Relaxed structures from a DFT study of gaseous HfCl2Br2; name: dibromodichlorohafnium

They can include metastable forms and fragments. An ion may have rearranged or come apart. Learned potentials proposed many of the starting structures.

The neutral form of HfCl2Br2 (2 Br, 2 Cl and 1 Hf atoms, singlet), relaxed in ωB97X-D3(BJ):
5
pbc="F F F"
Hf -0.021 -0.024 -0.005
Cl 0.419 -2.136 -0.837
Cl -2.288 0.172 0.41
Br 0.66 1.669 -1.652
Br 1.231 0.319 2.083

The cation of HfCl2Br2 (2 Br, 2 Cl and 1 Hf atoms, charge +1, doublet), relaxed in ωB97X-D3(BJ):
5
pbc="F F F"
Hf -0.228 -0.245 -0.05
Cl 0.34 -2.281 -0.876
Cl -2.432 0.043 0.409
Br 0.933 1.736 -1.11
Br 1.386 0.747 1.627

The anion of HfCl2Br2 (2 Br, 2 Cl and 1 Hf atoms, charge -1, doublet), relaxed in ωB97X-D3(BJ):
5
pbc="F F F"
Hf -0.013 -0.014 -0.002
Cl 1.044 -1.997 -0.866
Cl -2.215 0.745 0.609
Br 0.239 1.417 -2.113
Br 0.945 -0.151 2.372
